Relaxed structures from a DFT study of these cases:
- the reaction Ru(EtCp)2 → C14H17Ru* + H* (by C-H scission; Ru(EtCp)2 = bis(ethylcyclopentadienyl)ruthenium) on bare Cu(111)
- the reaction Ru(EtCp)2 → Ru(EtCp)* + EtCp* (Ru(EtCp)2 = bis(ethylcyclopentadienyl)ruthenium) on bare Cu(111)
- bis(ethylcyclopentadienyl)ruthenium adsorbed on bare Cu(111)

They can include metastable forms and reference structures, such as a clean host or a free molecule. Learned potentials proposed many of the starting structures, and made any amorphous part.

A slab (C14Cu64H18Ru), relaxed in r2SCAN+rVV10 with the first 32 atoms held:
97
Lattice="10.07 0 0 -5.035 8.7209 0 0 0 27.5" pbc="T T F"
Cu 0 1.454 6
Cu 2.518 1.454 6
Cu 5.035 1.454 6
Cu 7.552 1.454 6
Cu -1.259 3.634 6
Cu 1.259 3.634 6
Cu 3.776 3.634 6
Cu 6.294 3.634 6
Cu -2.518 5.814 6
Cu 0 5.814 6
Cu 2.518 5.814 6
Cu 5.035 5.814 6
Cu -3.776 7.994 6
Cu -1.259 7.994 6
Cu 1.259 7.994 6
Cu 3.776 7.994 6
Cu 1.259 0.727 8.056
Cu 3.776 0.727 8.056
Cu 6.294 0.727 8.056
Cu 8.811 0.727 8.056
Cu 0 2.907 8.056
Cu 2.518 2.907 8.056
Cu 5.035 2.907 8.056
Cu 7.552 2.907 8.056
Cu -1.259 5.087 8.056
Cu 1.259 5.087 8.056
Cu 3.776 5.087 8.056
Cu 6.294 5.087 8.056
Cu -2.518 7.267 8.056
Cu 0 7.267 8.056
Cu 2.518 7.267 8.056
Cu 5.035 7.267 8.056
Cu 2.513 0.002 10.106
Cu 5.022 0.003 10.108
Cu 7.546 0.005 10.095
Cu 10.059 0.006 10.093
Cu 1.248 2.185 10.094
Cu 3.768 2.187 10.097
Cu 6.288 2.185 10.096
Cu 8.803 2.183 10.096
Cu -0.007 4.364 10.102
Cu 2.511 4.364 10.1
Cu 5.025 4.364 10.1
Cu 7.544 4.365 10.104
Cu -1.265 6.547 10.122
Cu 1.252 6.544 10.102
Cu 3.769 6.546 10.097
Cu 6.286 6.544 10.1
Cu -0.01 1.457 12.138
Cu 2.504 1.472 12.125
Cu 5.027 1.472 12.128
Cu 7.542 1.458 12.136
Cu -1.268 3.629 12.128
Cu 1.255 3.633 12.138
Cu 3.767 3.64 12.146
Cu 6.278 3.637 12.138
Cu -2.54 5.813 12.14
Cu 0.01 5.805 12.14
Cu 2.519 5.815 12.136
Cu 5.019 5.817 12.136
Cu -3.804 8.004 12.117
Cu 1.261 8.003 12.122
Cu 3.766 8 12.142
Cu -1.272 8.006 12.166
H -1.325 3.496 14.478
H -2.084 8.715 14.634
C -1.614 7.751 14.774
H 0.586 8.233 14.777
C -0.201 7.497 14.874
H 6.372 3.948 15.031
H -3.369 6.371 14.996
C -2.297 6.504 14.99
C -0.027 6.1 15.138
C -1.318 5.48 15.222
H 0.92 5.594 15.258
C -1.566 4.02 15.423
C 7.079 3.672 15.82
H 6.974 2.598 15.984
H 4.204 1.57 16.175
H -0.851 3.635 16.157
H 6.787 4.195 16.735
Ru -1.154 7.034 16.764
H 3.531 3.05 16.866
C 3.95 2.072 17.111
H 2.009 1.172 17.394
H 4.878 2.241 17.66
C 2.963 1.243 17.924
C -1.601 8.577 18.238
H 5.67 0.03 18.289
H -3.52 7.438 18.405
C -0.246 8.139 18.405
C -2.441 7.438 18.463
C -0.254 6.746 18.727
C -1.614 6.311 18.766
H 2.748 1.761 18.868
H 0.615 6.132 18.906
H -1.955 5.311 18.985

A slab (C14Cu64H18Ru), relaxed in r2SCAN+rVV10 with the first 32 atoms held:
97
Lattice="10.07 0 0 -5.035 8.7209 0 0 0 27.5" pbc="T T F"
Cu 0 1.454 6
Cu 2.518 1.454 6
Cu 5.035 1.454 6
Cu 7.552 1.454 6
Cu -1.259 3.634 6
Cu 1.259 3.634 6
Cu 3.776 3.634 6
Cu 6.294 3.634 6
Cu -2.518 5.814 6
Cu 0 5.814 6
Cu 2.518 5.814 6
Cu 5.035 5.814 6
Cu -3.776 7.994 6
Cu -1.259 7.994 6
Cu 1.259 7.994 6
Cu 3.776 7.994 6
Cu 1.259 0.727 8.056
Cu 3.776 0.727 8.056
Cu 6.294 0.727 8.056
Cu 8.811 0.727 8.056
Cu 0 2.907 8.056
Cu 2.518 2.907 8.056
Cu 5.035 2.907 8.056
Cu 7.552 2.907 8.056
Cu -1.259 5.087 8.056
Cu 1.259 5.087 8.056
Cu 3.776 5.087 8.056
Cu 6.294 5.087 8.056
Cu -2.518 7.267 8.056
Cu 0 7.267 8.056
Cu 2.518 7.267 8.056
Cu 5.035 7.267 8.056
Cu 2.51 0.004 10.097
Cu 5.025 0.004 10.097
Cu 7.548 0.007 10.117
Cu 10.059 0.002 10.108
Cu 1.252 2.186 10.097
Cu 3.765 2.187 10.093
Cu 6.287 2.183 10.107
Cu 8.797 2.184 10.108
Cu -0.008 4.364 10.098
Cu 2.509 4.36 10.094
Cu 5.023 4.363 10.095
Cu 7.543 4.366 10.099
Cu -1.268 6.544 10.102
Cu 1.25 6.542 10.097
Cu 3.767 6.546 10.106
Cu 6.286 6.543 10.099
Cu -0.003 1.468 12.12
Cu 2.508 1.46 12.135
Cu 5.006 1.46 12.123
Cu 1.249 3.639 12.14
Cu 3.764 3.637 12.141
Cu 6.277 3.649 12.131
Cu -1.269 3.651 12.133
Cu -2.527 5.82 12.145
Cu -0.012 5.815 12.144
Cu 2.504 5.802 12.124
Cu 5.029 5.81 12.135
Cu -3.776 7.994 12.128
Cu -1.27 7.997 12.144
Cu 1.234 7.988 12.117
Cu 7.534 1.471 12.161
Cu 3.777 7.984 12.158
H 1.563 0.385 14.541
H 1.652 7.834 14.563
H 6.553 1.823 14.724
C 2.481 8.508 14.745
C 7.446 1.222 14.826
H 4.218 7.11 15.02
C 3.841 8.123 15
C 8.761 1.705 15.137
C 9.65 0.586 15.252
H -1.039 2.743 15.257
H 1.391 2.753 15.261
C 1.056 0.624 15.493
C 1.571 1.963 15.997
H -0.19 8.463 16.064
H 2.648 1.918 16.166
H -3.708 8.539 16.181
Ru 8.044 0.399 16.745
H -1.373 7.295 16.658
H 1.082 2.246 16.932
C -0.612 8.014 16.966
H 0.861 6.465 17.256
H 3.925 0.083 17.531
C 0.47 7.332 17.796
H 5.783 1.564 18.164
C 1.619 8.22 18.162
C 6.636 0.923 18.323
H 3.297 6.76 18.415
C 2.954 7.784 18.453
C 7.944 1.357 18.701
H 0.023 6.939 18.718
C 8.784 0.204 18.784
H 8.243 2.377 18.892
H 9.83 0.196 19.049

A slab (C14Cu64H18Ru), relaxed in r2SCAN+rVV10 with the first 32 atoms held:
97
Lattice="10.07 0 0 -5.035 8.7209 0 0 0 27.5" pbc="T T F"
Cu 0 1.454 6
Cu 2.518 1.454 6
Cu 5.035 1.454 6
Cu 7.552 1.454 6
Cu -1.259 3.634 6
Cu 1.259 3.634 6
Cu 3.776 3.634 6
Cu 6.294 3.634 6
Cu -2.518 5.814 6
Cu 0 5.814 6
Cu 2.518 5.814 6
Cu 5.035 5.814 6
Cu -3.776 7.994 6
Cu -1.259 7.994 6
Cu 1.259 7.994 6
Cu 3.776 7.994 6
Cu 1.259 0.727 8.056
Cu 3.776 0.727 8.056
Cu 6.294 0.727 8.056
Cu 8.811 0.727 8.056
Cu 0 2.907 8.056
Cu 2.518 2.907 8.056
Cu 5.035 2.907 8.056
Cu 7.552 2.907 8.056
Cu -1.259 5.087 8.056
Cu 1.259 5.087 8.056
Cu 3.776 5.087 8.056
Cu 6.294 5.087 8.056
Cu -2.518 7.267 8.056
Cu 0 7.267 8.056
Cu 2.518 7.267 8.056
Cu 5.035 7.267 8.056
Cu 2.511 0.005 10.104
Cu 5.027 0 10.113
Cu 7.542 0.003 10.105
Cu 10.061 0.007 10.094
Cu 1.248 2.186 10.095
Cu 3.766 2.186 10.097
Cu 6.288 2.185 10.094
Cu 8.807 2.185 10.093
Cu -0.007 4.363 10.099
Cu 2.509 4.364 10.1
Cu 5.026 4.365 10.101
Cu 7.545 4.363 10.097
Cu -1.265 6.548 10.112
Cu 1.251 6.547 10.109
Cu 3.768 6.545 10.098
Cu 6.284 6.545 10.099
Cu -0.009 1.46 12.141
Cu 2.5 1.47 12.127
Cu 5.026 1.478 12.113
Cu 7.552 1.467 12.123
Cu -1.266 3.634 12.135
Cu 1.25 3.636 12.142
Cu 3.766 3.641 12.147
Cu 6.284 3.639 12.137
Cu -2.535 5.81 12.125
Cu -0.006 5.804 12.135
Cu 2.517 5.812 12.135
Cu 5.022 5.818 12.139
Cu -3.796 8.002 12.13
Cu 3.774 8 12.133
Cu -1.283 8.004 12.156
Cu 1.26 7.997 12.154
H -2.523 5.51 14.43
H 5.737 0.945 14.612
H 3.136 0.235 14.82
C 0.328 8.667 14.796
H -3.852 7.551 14.915
C -1.054 8.288 14.906
H 2.202 7.444 14.99
C 1.123 7.492 15.01
C -1.117 6.887 15.22
C 0.232 6.404 15.268
C -2.349 6.058 15.378
H 0.523 5.381 15.456
C -3.601 6.85 15.718
H 5.613 6.185 15.841
H -2.162 5.282 16.126
H 3.809 2.262 16.161
H -3.463 7.423 16.638
Ru -0.041 7.944 16.804
H 2.819 3.445 17.024
C 3.605 2.697 17.142
H 4.507 3.217 17.469
H 2.25 1.159 17.813
C 3.186 1.623 18.139
H 6.17 1.577 18.06
C 4.202 0.543 18.348
C 5.627 0.676 18.3
H 2.235 7.916 18.647
C 1.179 8.132 18.606
C -1.115 7.902 18.697
H -2.101 7.482 18.829
C 0.121 7.206 18.854
H 2.972 2.092 19.108
H 0.237 6.167 19.119

A slab (C14Cu64H18Ru), relaxed in r2SCAN+rVV10 with the first 32 atoms held:
97
Lattice="10.07 0 0 -5.035 8.7209 0 0 0 27.5" pbc="T T F"
Cu 0 1.454 6
Cu 2.518 1.454 6
Cu 5.035 1.454 6
Cu 7.552 1.454 6
Cu -1.259 3.634 6
Cu 1.259 3.634 6
Cu 3.776 3.634 6
Cu 6.294 3.634 6
Cu -2.518 5.814 6
Cu 0 5.814 6
Cu 2.518 5.814 6
Cu 5.035 5.814 6
Cu -3.776 7.994 6
Cu -1.259 7.994 6
Cu 1.259 7.994 6
Cu 3.776 7.994 6
Cu 1.259 0.727 8.056
Cu 3.776 0.727 8.056
Cu 6.294 0.727 8.056
Cu 8.811 0.727 8.056
Cu 0 2.907 8.056
Cu 2.518 2.907 8.056
Cu 5.035 2.907 8.056
Cu 7.552 2.907 8.056
Cu -1.259 5.087 8.056
Cu 1.259 5.087 8.056
Cu 3.776 5.087 8.056
Cu 6.294 5.087 8.056
Cu -2.518 7.267 8.056
Cu 0 7.267 8.056
Cu 2.518 7.267 8.056
Cu 5.035 7.267 8.056
Cu 2.512 0.006 10.101
Cu 5.027 0.003 10.099
Cu 7.543 0.005 10.099
Cu 10.061 0.007 10.1
Cu 1.25 2.187 10.101
Cu 3.767 2.185 10.1
Cu 6.286 2.185 10.1
Cu 8.804 2.186 10.102
Cu -0.008 4.366 10.103
Cu 2.506 4.366 10.101
Cu 5.026 4.364 10.099
Cu 7.547 4.367 10.1
Cu -1.265 6.546 10.104
Cu 1.249 6.545 10.1
Cu 3.766 6.546 10.101
Cu 6.288 6.546 10.102
Cu -0.008 1.461 12.141
Cu 2.505 1.462 12.137
Cu 5.025 1.455 12.125
Cu 7.545 1.458 12.134
Cu -1.267 3.64 12.142
Cu 1.246 3.64 12.147
Cu 3.759 3.644 12.129
Cu 6.29 3.644 12.128
Cu -2.523 5.821 12.142
Cu -0.008 5.82 12.144
Cu 2.502 5.82 12.141
Cu 5.025 5.818 12.126
Cu -3.785 8.006 12.13
Cu -1.266 8.002 12.141
Cu 1.249 7.997 12.14
Cu 3.765 8.002 12.132
H 5.056 2.642 14.256
H 4.913 6.429 14.335
H 7.697 3.135 14.849
H -2.494 5.922 14.764
H 7.452 0.625 14.918
H -2.763 8.426 14.964
H -1.091 7.922 15.23
H 9.097 1.128 15.319
C 5.005 2.656 15.341
C 4.917 6.343 15.417
C -2.106 7.861 15.634
C 8.057 1.164 15.656
H 2.799 2.623 15.733
C -2.57 6.409 15.748
C 7.571 2.607 15.804
H 2.736 6.325 15.917
C 3.808 2.644 16.119
C 6.137 2.681 16.216
C 6.092 6.298 16.233
C 3.762 6.3 16.252
H -1.905 5.854 16.417
H 8.192 3.135 16.535
Ru 4.928 4.474 16.549
H 7.987 0.62 16.601
H -2.114 8.36 16.605
C 4.193 2.652 17.494
C 5.622 2.674 17.553
C 4.215 6.239 17.606
C 5.645 6.239 17.594
H 3.522 2.644 18.34
H 6.219 2.682 18.453
H 3.587 6.2 18.484
H 6.287 6.203 18.462

A slab (C14Cu64H18Ru), relaxed in r2SCAN+rVV10 with the first 32 atoms held:
97
Lattice="10.07 0 0 -5.035 8.7209 0 0 0 27.5" pbc="T T F"
Cu 0 1.454 6
Cu 2.518 1.454 6
Cu 5.035 1.454 6
Cu 7.552 1.454 6
Cu -1.259 3.634 6
Cu 1.259 3.634 6
Cu 3.776 3.634 6
Cu 6.294 3.634 6
Cu -2.518 5.814 6
Cu 0 5.814 6
Cu 2.518 5.814 6
Cu 5.035 5.814 6
Cu -3.776 7.994 6
Cu -1.259 7.994 6
Cu 1.259 7.994 6
Cu 3.776 7.994 6
Cu 1.259 0.727 8.056
Cu 3.776 0.727 8.056
Cu 6.294 0.727 8.056
Cu 8.811 0.727 8.056
Cu 0 2.907 8.056
Cu 2.518 2.907 8.056
Cu 5.035 2.907 8.056
Cu 7.552 2.907 8.056
Cu -1.259 5.087 8.056
Cu 1.259 5.087 8.056
Cu 3.776 5.087 8.056
Cu 6.294 5.087 8.056
Cu -2.518 7.267 8.056
Cu 0 7.267 8.056
Cu 2.518 7.267 8.056
Cu 5.035 7.267 8.056
Cu 2.51 0.007 10.096
Cu 5.027 0.008 10.096
Cu 7.548 0.007 10.116
Cu 10.058 0.004 10.112
Cu 1.251 2.187 10.099
Cu 3.767 2.188 10.093
Cu 6.287 2.185 10.105
Cu 8.8 2.186 10.107
Cu -0.007 4.366 10.1
Cu 2.51 4.361 10.095
Cu 5.024 4.363 10.094
Cu 7.544 4.366 10.098
Cu -1.267 6.545 10.101
Cu 1.25 6.545 10.098
Cu 3.767 6.547 10.104
Cu 6.287 6.545 10.098
Cu -0.004 1.471 12.132
Cu 2.511 1.466 12.133
Cu 5.013 1.464 12.129
Cu 1.249 3.64 12.144
Cu 3.765 3.64 12.142
Cu 6.279 3.647 12.135
Cu -1.268 3.652 12.135
Cu -2.526 5.819 12.14
Cu -0.012 5.818 12.145
Cu 2.501 5.804 12.123
Cu 5.029 5.81 12.129
Cu -3.774 7.997 12.124
Cu -1.267 8.002 12.137
Cu 1.234 7.994 12.121
Cu 7.536 1.473 12.152
Cu 3.77 7.984 12.159
H -3.547 8.158 14.345
H 1.404 8.24 14.633
H 3.703 6.816 14.849
C 2.394 8.647 14.797
H 7.059 2.137 14.949
C 3.612 7.892 14.914
C 7.756 1.312 14.974
C 9.724 0.082 15.193
C 9.165 1.403 15.212
H 1.988 1.67 15.292
C -3.945 8.421 15.346
H -0.357 2.318 15.379
C 1.968 0.789 15.939
H -3.878 7.498 15.93
H 2.997 0.44 16.043
H 1.946 5.909 16.244
Ru 8.238 0.195 16.788
H 1.601 1.094 16.923
H 1.926 4.367 17.108
C 1.842 5.448 17.228
H 0.836 5.663 17.59
H 3.899 5.667 17.842
H 0.753 8.031 18.093
C 2.906 5.968 18.189
C 1.766 8.328 18.315
C 2.901 7.454 18.371
C 7.237 0.94 18.582
H 6.612 1.819 18.603
C 4.039 8.268 18.683
C 8.646 0.904 18.811
H 5.051 7.907 18.799
H -0.797 1.75 19.044
H 2.771 5.495 19.169

A slab (C14Cu64H18Ru), relaxed in r2SCAN+rVV10 with the first 32 atoms held:
97
Lattice="10.07 0 0 -5.035 8.7209 0 0 0 27.5" pbc="T T F"
Cu 0 1.454 6
Cu 2.518 1.454 6
Cu 5.035 1.454 6
Cu 7.552 1.454 6
Cu -1.259 3.634 6
Cu 1.259 3.634 6
Cu 3.776 3.634 6
Cu 6.294 3.634 6
Cu -2.518 5.814 6
Cu 0 5.814 6
Cu 2.518 5.814 6
Cu 5.035 5.814 6
Cu -3.776 7.994 6
Cu -1.259 7.994 6
Cu 1.259 7.994 6
Cu 3.776 7.994 6
Cu 1.259 0.727 8.056
Cu 3.776 0.727 8.056
Cu 6.294 0.727 8.056
Cu 8.811 0.727 8.056
Cu 0 2.907 8.056
Cu 2.518 2.907 8.056
Cu 5.035 2.907 8.056
Cu 7.552 2.907 8.056
Cu -1.259 5.087 8.056
Cu 1.259 5.087 8.056
Cu 3.776 5.087 8.056
Cu 6.294 5.087 8.056
Cu -2.518 7.267 8.056
Cu 0 7.267 8.056
Cu 2.518 7.267 8.056
Cu 5.035 7.267 8.056
Cu 2.509 0.006 10.101
Cu 5.025 0.006 10.101
Cu 7.547 0.007 10.096
Cu 10.061 0.006 10.097
Cu 1.25 2.185 10.101
Cu 3.768 2.187 10.101
Cu 6.286 2.184 10.103
Cu 8.803 2.187 10.1
Cu -0.009 4.362 10.099
Cu 2.51 4.363 10.101
Cu 5.026 4.364 10.102
Cu 7.544 4.362 10.1
Cu -1.267 6.546 10.103
Cu 1.251 6.542 10.098
Cu 3.768 6.545 10.103
Cu 6.285 6.542 10.1
Cu -0.012 1.46 12.136
Cu 2.508 1.462 12.137
Cu 5.023 1.463 12.139
Cu 7.545 1.461 12.141
Cu -1.269 3.638 12.144
Cu 1.248 3.642 12.14
Cu 3.766 3.64 12.144
Cu 6.283 3.639 12.141
Cu -2.527 5.813 12.133
Cu -0.012 5.812 12.131
Cu 2.51 5.816 12.139
Cu 5.024 5.816 12.141
Cu -3.793 7.999 12.12
Cu -1.273 7.999 12.141
Cu 1.258 8.002 12.11
Cu 3.768 8 12.138
H 0.603 7.648 14.201
H -3.291 8.092 14.433
H 4.98 1.489 14.849
H 0.88 1.61 14.921
H -2.973 5.449 14.859
H 7.483 1.371 15.009
H 2.629 1.723 15.137
C 0.563 7.552 15.282
H 6.88 2.977 15.436
C -3.191 7.612 15.401
C 1.667 1.869 15.637
H 0.759 5.345 15.583
C -3.02 6.213 15.624
C 6.891 1.928 15.743
C 5.47 1.367 15.826
H 1.566 2.932 15.864
C 0.648 6.331 16.01
C 0.425 8.642 16.196
Ru -1.28 7.272 16.428
H 4.879 1.944 16.543
H 7.401 1.854 16.706
C -3.22 8.283 16.661
C 1.566 1.02 16.897
C -2.946 6.004 17.033
H 0.563 1.135 17.327
C 0.567 6.657 17.398
H -2.823 5.054 17.529
C 0.432 8.077 17.511
H 2.264 1.385 17.656
C -3.064 7.278 17.67
H 0.605 5.957 18.219
H 0.356 8.633 18.433
H -3.054 7.457 18.735

A slab (C14Cu64H18Ru), relaxed in r2SCAN+rVV10 with the first 32 atoms held:
97
Lattice="10.07 0 0 -5.035 8.7209 0 0 0 27.5" pbc="T T F"
Cu 0 1.454 6
Cu 2.518 1.454 6
Cu 5.035 1.454 6
Cu 7.553 1.454 6
Cu -1.259 3.634 6
Cu 1.259 3.634 6
Cu 3.776 3.634 6
Cu 6.294 3.634 6
Cu -2.517 5.814 6
Cu 0 5.814 6
Cu 2.517 5.814 6
Cu 5.035 5.814 6
Cu -3.776 7.994 6
Cu -1.259 7.994 6
Cu 1.259 7.994 6
Cu 3.776 7.994 6
Cu 1.259 0.727 8.055
Cu 3.776 0.727 8.055
Cu 6.294 0.727 8.055
Cu 8.811 0.727 8.055
Cu 0 2.907 8.055
Cu 2.517 2.907 8.055
Cu 5.035 2.907 8.055
Cu 7.552 2.907 8.055
Cu -1.259 5.087 8.055
Cu 1.259 5.087 8.055
Cu 3.776 5.087 8.055
Cu 6.294 5.087 8.055
Cu -2.518 7.267 8.055
Cu 0 7.267 8.055
Cu 2.518 7.267 8.055
Cu 5.035 7.267 8.055
Cu 5.031 4.325 10.047
Cu 2.515 0.007 10.096
Cu 5.052 0.014 10.145
Cu 1.251 2.182 10.079
Cu 3.789 2.169 10.12
Cu 8.79 2.175 10.117
Cu -0.007 4.362 10.079
Cu 2.511 4.362 10.086
Cu 7.539 4.371 10.114
Cu -1.27 6.547 10.103
Cu -3.77 6.554 10.067
Cu 1.25 6.561 10.117
Cu 3.741 6.567 10.053
Cu 5.023 8.717 10.117
Cu 7.545 0.011 10.17
Cu 6.294 2.173 10.163
Cu 4.968 5.774 11.942
Cu 0.019 1.467 12.114
Cu 2.49 1.481 12.108
Cu 1.246 3.637 12.127
Cu -1.254 3.663 12.113
Cu 3.749 3.652 12.135
Cu -0.017 5.788 12.097
Cu 2.525 5.788 12.125
Cu -1.282 7.995 12.125
Cu 4.988 1.486 12.234
Cu 7.592 1.487 12.219
Cu 6.273 3.711 12.178
Cu -2.53 5.839 12.221
Cu 1.261 7.937 12.219
Cu 3.836 7.945 12.226
Cu -3.763 8.02 12.184
Ru 5.758 6.369 14.073
C 7.036 1.631 14.338
C 5.134 0.333 14.389
C 7.423 0.264 14.353
C 5.599 1.673 14.361
C 1.219 8.16 14.398
H 7.69 2.468 14.547
H 3.394 8.611 14.494
H 4.113 0.031 14.577
H 5.006 2.555 14.571
H 0.368 6.189 14.575
H -0.081 1.3 14.697
H 2.113 6.24 14.697
H 2.272 0.667 14.816
C 1.2 6.774 14.99
H -1.723 6.753 15.318
C -2.771 6.639 15.548
C 0.451 1.395 15.649
C 1.64 0.449 15.684
H 0.79 2.43 15.718
H 7.086 4.415 15.739
C -3.722 7.708 15.694
C 6.632 5.393 15.774
C 5.088 7.096 16.003
C 5.258 5.678 16.055
H 4.161 7.62 16.182
H 4.483 4.952 16.255
H -0.252 1.209 16.465
C 1.087 6.815 16.517
H 2.25 0.658 16.573
H 0.167 7.315 16.829
H 1.083 5.805 16.933
H 1.923 7.363 16.957

A slab (C14Cu64H18Ru), relaxed in r2SCAN+rVV10 with the first 32 atoms held:
97
Lattice="10.07 0 0 -5.035 8.7209 0 0 0 27.5" pbc="T T F"
Cu 0 1.454 6
Cu 2.518 1.454 6
Cu 5.035 1.454 6
Cu 7.552 1.454 6
Cu -1.259 3.634 6
Cu 1.259 3.634 6
Cu 3.776 3.634 6
Cu 6.294 3.634 6
Cu -2.518 5.814 6
Cu 0 5.814 6
Cu 2.518 5.814 6
Cu 5.035 5.814 6
Cu -3.776 7.994 6
Cu -1.259 7.994 6
Cu 1.259 7.994 6
Cu 3.776 7.994 6
Cu 1.259 0.727 8.056
Cu 3.776 0.727 8.056
Cu 6.294 0.727 8.056
Cu 8.811 0.727 8.056
Cu 0 2.907 8.056
Cu 2.518 2.907 8.056
Cu 5.035 2.907 8.056
Cu 7.552 2.907 8.056
Cu -1.259 5.087 8.056
Cu 1.259 5.087 8.056
Cu 3.776 5.087 8.056
Cu 6.294 5.087 8.056
Cu -2.518 7.267 8.056
Cu 0 7.267 8.056
Cu 2.518 7.267 8.056
Cu 5.035 7.267 8.056
Cu 2.546 0.021 10.052
Cu 10.031 0.021 10.053
Cu 1.254 2.187 10.086
Cu 3.791 2.175 10.122
Cu 6.287 2.154 10.148
Cu 8.786 2.176 10.117
Cu -0.005 4.366 10.081
Cu 2.512 4.367 10.082
Cu 5.027 4.36 10.096
Cu 7.545 4.363 10.097
Cu 6.286 6.529 10.068
Cu -1.273 6.551 10.115
Cu 1.252 6.563 10.122
Cu 3.775 6.553 10.114
Cu 5.038 0.003 10.172
Cu 7.539 0.002 10.169
Cu -3.78 8.074 11.942
Cu 0.024 1.468 12.129
Cu 2.481 1.469 12.135
Cu 1.25 3.646 12.135
Cu 3.736 3.647 12.11
Cu -1.239 3.651 12.101
Cu 6.282 3.65 12.112
Cu -0.023 5.797 12.114
Cu 2.521 5.796 12.116
Cu 4.967 1.472 12.241
Cu 7.603 1.475 12.225
Cu -2.533 5.796 12.202
Cu 5.021 5.789 12.191
Cu -1.344 7.969 12.203
Cu 1.252 7.951 12.229
Cu 3.85 7.968 12.211
Ru -3.822 7.055 14.061
C 7.447 0.446 14.35
C 7.04 1.804 14.339
C 5.151 0.484 14.381
C 5.602 1.828 14.359
C 1.252 8.322 14.388
H 8.463 0.1 14.501
H 7.687 2.647 14.539
H 4.129 0.168 14.558
H 4.993 2.699 14.561
H 0.383 6.378 14.683
H 2.131 6.394 14.705
H 0.431 1.503 14.91
C 1.247 6.957 15.029
H 7.337 4.687 15.339
H 4.649 5.047 15.419
C 6.821 5.609 15.554
C 5.403 5.799 15.598
C -2.631 6.866 15.84
H -1.569 7.049 15.878
C 5.156 7.17 15.922
C 0.516 1.516 16.002
H 4.181 7.616 16.038
H 2.571 0.872 16.077
C -3.657 7.845 16.07
H 0.755 2.537 16.307
H -0.458 1.262 16.426
C 1.6 0.55 16.464
C 1.229 7.058 16.559
H 0.349 7.603 16.907
H 2.105 7.594 16.928
H 1.219 6.065 17.015
H 1.682 0.592 17.559

A slab (C14Cu64H18Ru), relaxed in r2SCAN+rVV10 with the first 32 atoms held:
97
Lattice="10.07 0 0 -5.035 8.7209 0 0 0 27.5" pbc="T T F"
Cu 0 1.454 6
Cu 2.518 1.454 6
Cu 5.035 1.454 6
Cu 7.552 1.454 6
Cu -1.259 3.634 6
Cu 1.259 3.634 6
Cu 3.776 3.634 6
Cu 6.294 3.634 6
Cu -2.518 5.814 6
Cu 0 5.814 6
Cu 2.518 5.814 6
Cu 5.035 5.814 6
Cu -3.776 7.994 6
Cu -1.259 7.994 6
Cu 1.259 7.994 6
Cu 3.776 7.994 6
Cu 1.259 0.727 8.056
Cu 3.776 0.727 8.056
Cu 6.294 0.727 8.056
Cu 8.811 0.727 8.056
Cu 0 2.907 8.056
Cu 2.518 2.907 8.056
Cu 5.035 2.907 8.056
Cu 7.552 2.907 8.056
Cu -1.259 5.087 8.056
Cu 1.259 5.087 8.056
Cu 3.776 5.087 8.056
Cu 6.294 5.087 8.056
Cu -2.518 7.267 8.056
Cu 0 7.267 8.056
Cu 2.518 7.267 8.056
Cu 5.035 7.267 8.056
Cu 2.497 0.004 10.1
Cu 5.021 0.01 10.078
Cu 10.065 0.002 10.064
Cu -1.255 2.173 10.103
Cu 1.247 2.176 10.111
Cu 3.78 2.225 10.143
Cu 6.289 2.184 10.087
Cu 0.003 4.366 10.088
Cu 2.533 4.351 10.132
Cu 5.015 4.364 10.135
Cu 7.546 4.366 10.085
Cu -1.271 6.546 10.077
Cu 1.252 6.546 10.08
Cu 3.786 6.549 10.118
Cu 6.255 6.533 10.147
Cu 2.524 8.718 10.102
Cu 5.048 1.443 12.12
Cu 2.539 1.486 12.104
Cu 7.54 1.458 12.122
Cu -1.243 3.633 12.109
Cu 1.241 3.633 12.132
Cu 6.328 3.612 12.092
Cu -2.514 5.825 12.105
Cu -0.02 5.821 12.109
Cu 2.468 5.86 12.071
Cu -1.267 7.994 12.099
Cu 1.242 8.011 12.113
Cu -0.008 1.448 12.176
Cu -3.795 7.997 12.167
Cu 3.775 8.021 12.167
Cu 5.004 5.763 12.281
Cu 3.796 3.63 12.456
H 5.032 8.714 13.136
C 4.235 4.898 14.025
H 2.713 0.814 14.114
H 6.726 3.542 14.163
H 2.126 5.754 14.181
H -2.613 5.965 14.527
C 3.046 5.449 14.675
H 5.538 0.972 14.797
H -0.688 7.515 15.02
C 2.717 1.352 15.058
C 6.542 4.083 15.108
C 5.147 4.612 15.133
H 0.655 2.21 15.151
H -1.471 4.792 15.194
C -2.487 5.184 15.288
Ru 3.338 3.45 15.516
C 1.616 2.057 15.623
H 0.96 7.415 15.632
C 5.127 0.673 15.771
C -0.017 7.87 15.807
H 6.66 3.33 15.894
C 3.811 1.35 15.977
C 3.244 5.553 16.076
H -2.59 5.664 16.264
C 4.54 5.037 16.355
H 5.837 1.021 16.528
H 2.535 5.932 16.796
H -0.403 7.518 16.766
C 2.009 2.481 16.926
C 3.355 2.038 17.147
H 4.995 4.96 17.333
H 1.401 3.036 17.624
H 3.939 2.206 18.04
